Relaxed structures: Ca3LaTi4O12

In Ca3LaTi4O12, one Ti atom in 8 (site 2 of 2) was replaced by Sc, V or Hf. All runs used one cell of 40 atoms, in which the atoms and the lattice relaxed.

Ca3LaTi4O12 (Pm), relaxed in r2SCAN:
{"group": "Pm", "cell": {"a": 5.423, "b": 7.715, "c": 5.48, "beta": 90.11}, "sites": [["Ca", "1a", 0.4856, 0, 0.505], ["Ca", "1a", 0.9994, 0, 0.9997], ["Ca", "1b", 0.5004, 0.5, 0.5795], ["La", "1b", 0.9877, 0.5, 0.0717], ["O", "1a", 0.5671, 0, 0.0676], ["O", "1a", 0.9186, 0, 0.5528], ["O", "1b", 0.0661, 0.5, 0.5365], ["O", "1b", 0.4311, 0.5, 0.019], ["O", "2c", 0.2011, 0.2143, 0.2503], ["O", "2c", 0.2797, 0.2094, 0.7551], ["O", "2c", 0.7046, 0.2922, 0.3288], ["O", "2c", 0.7803, 0.2802, 0.8285], ["Ti", "2c", 0.4925, 0.2446, 0.0415], ["Ti", "2c", 0.9932, 0.2454, 0.541]]}

Ca3LaTi4O12 (Pm), relaxed in PBEsol:
{"group": "Pm", "cell": {"a": 5.394, "b": 7.677, "c": 5.461, "beta": 90.14}, "sites": [["Ca", "1a", 0.4852, 0, 0.5033], ["Ca", "1a", 0.9997, 0, 0.9977], ["Ca", "1b", 0.501, 0.5, 0.5814], ["La", "1b", 0.987, 0.5, 0.0745], ["O", "1a", 0.5686, 0, 0.0689], ["O", "1a", 0.917, 0, 0.5535], ["O", "1b", 0.0679, 0.5, 0.5359], ["O", "1b", 0.4295, 0.5, 0.0181], ["O", "2c", 0.1997, 0.2141, 0.249], ["O", "2c", 0.2809, 0.2084, 0.7539], ["O", "2c", 0.7039, 0.2937, 0.3293], ["O", "2c", 0.7813, 0.2812, 0.8294], ["Ti", "2c", 0.4923, 0.245, 0.0416], ["Ti", "2c", 0.9932, 0.2458, 0.5413]]}

Sc substituting for Ti (site 2 of 2) in Ca3LaTi4O12 (Pm), 1 in 8, relaxed in r2SCAN:
40
Lattice="5.429 0.0069 5.5103 0.0023 7.7386 0.0074 -5.4431 0.0036 5.5072" pbc="T T T"
O 0.54 7.66 2.4
Sc 0.042 1.902 2.535
Ti 0.035 5.853 2.535
O -0.42 3.946 2.594
Ca -2.672 7.731 2.743
O 1.671 2.336 3.746
O 1.592 5.449 3.729
O -1.109 6.14 4.121
O -1.111 1.619 4.228
La 0.087 3.88 5.114
O 2.333 7.737 5.101
O -3.114 7.735 5.177
Ti -2.687 1.894 5.265
Ti 2.747 1.886 5.289
O -2.308 3.884 5.35
Ti -2.684 5.847 5.283
Ti 2.753 5.849 5.288
O 3.095 3.89 5.469
Ca -0.001 7.739 5.543
Ca 5.411 7.741 5.517
O 1.153 2.152 6.445
O -4.213 2.251 6.388
O -4.215 5.497 6.46
O 1.2 5.596 6.474
O 3.829 1.574 6.837
O -1.515 6.108 6.846
O 3.929 6.168 6.838
O -1.554 1.648 6.902
Ca -2.731 3.875 7.794
Ca 2.698 3.88 7.845
Ti 0.009 1.909 8.033
Ti 0.028 5.843 8.04
O 0.401 7.745 7.984
O -0.35 3.878 8.064
Ca -2.615 7.726 8.241
O 1.609 2.244 9.187
O 1.587 5.509 9.217
O -1.121 6.079 9.626
O -1.084 1.679 9.659
La 0.039 3.881 10.614

Sc substituting for Ti (site 2 of 2) in Ca3LaTi4O12 (Pm), 1 in 8, relaxed in PBEsol:
40
Lattice="5.3982 0.0075 5.4892 0.0026 7.7009 0.008 -5.4157 0.0039 5.4894" pbc="T T T"
O 0.548 7.625 2.386
Sc 0.04 1.893 2.526
Ti 0.037 5.821 2.526
O -0.432 3.925 2.596
Ca -2.657 7.691 2.744
O 1.661 2.34 3.73
O 1.586 5.412 3.711
O -1.097 6.115 4.115
O -1.096 1.61 4.222
La 0.089 3.862 5.083
O 2.312 7.699 5.075
Ti -2.675 1.888 5.247
O -3.108 7.699 5.153
Ti 2.732 1.881 5.269
O -2.288 3.866 5.338
Ti -2.669 5.816 5.264
Ti 2.739 5.819 5.271
O 3.086 3.869 5.453
Ca -0.001 7.703 5.533
Ca 5.378 7.703 5.506
O 1.141 2.149 6.417
O -4.199 2.253 6.365
O -4.201 5.462 6.435
O 1.188 5.562 6.446
O 3.8 1.556 6.822
O -1.515 6.086 6.829
O 3.9 6.145 6.818
O -1.556 1.634 6.885
Ca -2.722 3.856 7.756
Ca 2.678 3.861 7.807
Ti 0.005 1.904 8.002
O -0.359 3.859 8.037
Ti 0.024 5.814 8.01
O 0.405 7.708 7.954
Ca -2.599 7.687 8.222
O 1.6 2.247 9.153
O 1.58 5.472 9.18
O -1.075 1.669 9.633
O -1.111 6.052 9.6
La 0.039 3.863 10.559

V substituting for Ti (site 2 of 2) in Ca3LaTi4O12 (Pm), 1 in 8, spin-polarized, relaxed in r2SCAN:
40
Lattice="5.4101 -0.0021 5.4727 0.0008 7.697 -0.0037 -5.4391 -0.0032 5.4842" pbc="T T T"
Ca -0.001 0.03 0.032
V 0.033 1.906 2.511
O -0.354 3.873 2.525
Ti 0.036 5.821 2.51
O 0.408 7.676 2.457
Ca -2.604 0.035 2.71
O 1.609 2.232 3.692
O 1.593 5.448 3.676
O -1.147 1.65 4.136
O -1.114 6.039 4.112
La 0.056 3.816 5.046
O -3.104 7.68 5.103
O 2.327 7.686 5.107
Ti -2.682 1.878 5.248
Ti -2.685 5.814 5.249
Ti 2.738 5.813 5.248
Ti 2.74 1.879 5.252
O -2.342 3.855 5.382
O 3.078 3.85 5.359
Ca -0.016 0.007 5.457
O -4.205 2.15 6.397
O 1.174 2.162 6.423
O -4.235 5.536 6.422
O 1.177 5.515 6.415
O -1.521 1.594 6.829
O 3.88 1.623 6.785
O -1.529 6.101 6.819
O 3.887 6.085 6.806
Ca -2.752 3.82 7.789
Ca 2.707 3.833 7.778
O 0.449 7.688 7.913
Ti 0.014 1.88 7.993
O -0.394 3.843 8.028
Ti 0.015 5.803 7.993
Ca -2.694 0.02 8.188
O 1.568 2.251 9.147
O 1.57 5.426 9.159
O -1.109 1.631 9.575
O -1.115 6.053 9.583
La 0.044 3.824 10.596

V substituting for Ti (site 2 of 2) in Ca3LaTi4O12 (Pm), 1 in 8, spin-polarized, relaxed in PBEsol:
40
Lattice="5.3812 -0.0023 5.4487 -0.0004 7.6629 -0.0029 -5.4006 -0.0018 5.4509" pbc="T T T"
Ca 0.005 0.022 0.033
O 0.397 7.658 2.448
V 0.033 1.896 2.498
O -0.345 3.841 2.506
Ti 0.035 5.791 2.497
Ca -2.584 0.03 2.693
O 1.595 5.422 3.649
O 1.588 2.219 3.665
O -1.114 1.657 4.079
O -1.088 6.004 4.101
La 0.061 3.803 5.011
O -3.076 7.654 5.057
O 2.308 7.653 5.09
Ti -2.662 1.873 5.221
Ti 2.733 1.873 5.224
Ti -2.664 5.783 5.22
Ti 2.726 5.785 5.222
O 3.068 3.833 5.322
Ca -0.016 0.005 5.441
O -2.325 3.835 5.369
O -4.196 2.131 6.391
O 1.175 2.169 6.393
O -4.221 5.524 6.373
O 1.163 5.48 6.374
O -1.506 1.577 6.783
O 3.874 1.625 6.766
O -1.526 6.082 6.795
O 3.852 6.05 6.789
Ca -2.73 3.808 7.748
Ca 2.695 3.818 7.725
Ti 0.024 1.879 7.949
O 0.463 7.655 7.869
O -0.399 3.826 7.995
Ti 0.02 5.778 7.95
Ca -2.67 0.021 8.153
O 1.565 2.259 9.111
O 1.576 5.39 9.107
O -1.095 1.617 9.529
O -1.088 6.031 9.547
La 0.056 3.813 10.525

Hf substituting for Ti (site 2 of 2) in Ca3LaTi4O12 (Pm), 1 in 8, relaxed in r2SCAN:
40
Lattice="5.4356 0.0077 5.5239 0.0021 7.7588 0.0088 -5.4535 0.0048 5.5244" pbc="T T T"
O 0.567 7.7 2.408
Hf 0.036 1.901 2.545
Ti 0.038 5.854 2.541
O -0.449 3.925 2.614
Ca -2.722 7.702 2.767
O 1.664 2.356 3.729
O 1.583 5.451 3.741
O -1.106 6.158 4.128
O -1.084 1.605 4.235
O 2.344 0.008 5.092
O -3.117 0.006 5.195
La 0.08 3.932 5.184
Ti -2.691 1.902 5.294
Ti 2.75 1.901 5.301
Ti -2.687 5.865 5.298
Ti 2.756 5.871 5.304
O -2.317 3.887 5.365
O 3.093 3.89 5.498
Ca 0.007 7.747 5.592
O 1.15 2.148 6.449
O -4.258 2.266 6.409
O -4.237 5.505 6.486
O 1.206 5.639 6.499
O 3.836 1.552 6.884
O -1.575 1.666 6.918
O -1.52 6.107 6.863
O 3.941 6.185 6.857
Ca -2.702 3.93 7.805
Ca 2.658 3.921 7.866
O 0.367 0.012 8.016
Ti 0.016 1.92 8.059
O -0.33 3.893 8.064
Ti 0.023 5.863 8.062
Ca -2.567 7.728 8.271
O 1.62 2.248 9.209
O 1.587 5.545 9.243
O -1.134 6.08 9.646
O -1.091 1.703 9.697
La 0.029 3.917 10.598
Ca -0.03 7.726 11.004

Hf substituting for Ti (site 2 of 2) in Ca3LaTi4O12 (Pm), 1 in 8, relaxed in PBEsol:
40
Lattice="5.4049 0.0082 5.5026 0.0024 7.7209 0.0091 -5.425 0.0048 5.5053" pbc="T T T"
O 0.578 7.662 2.392
Hf 0.035 1.892 2.536
Ti 0.037 5.823 2.531
O -0.46 3.907 2.615
Ca -2.708 7.662 2.767
O 1.659 2.361 3.714
O 1.578 5.415 3.725
O -1.095 6.131 4.119
O -1.07 1.594 4.231
O 2.324 0.009 5.066
O -3.11 0.006 5.17
La 0.083 3.913 5.151
Ti -2.676 1.896 5.275
Ti 2.735 1.896 5.281
O -2.298 3.868 5.348
Ti -2.673 5.834 5.279
Ti 2.741 5.839 5.284
O 3.083 3.871 5.483
Ca 0.009 7.709 5.579
O 1.137 2.144 6.421
O -4.241 2.267 6.382
O -4.22 5.468 6.459
O 1.195 5.607 6.47
O -1.519 6.082 6.843
O 3.915 6.163 6.837
O 3.805 1.533 6.866
O -1.576 1.655 6.9
Ca -2.692 3.911 7.766
Ca 2.639 3.901 7.829
O 0.367 0.013 7.983
Ti 0.013 1.914 8.027
O -0.337 3.874 8.034
Ti 0.02 5.831 8.03
Ca -2.548 7.69 8.25
O 1.611 2.247 9.173
O 1.58 5.509 9.205
O -1.123 6.052 9.616
O -1.081 1.695 9.669
La 0.03 3.898 10.544
Ca -0.035 7.688 10.975
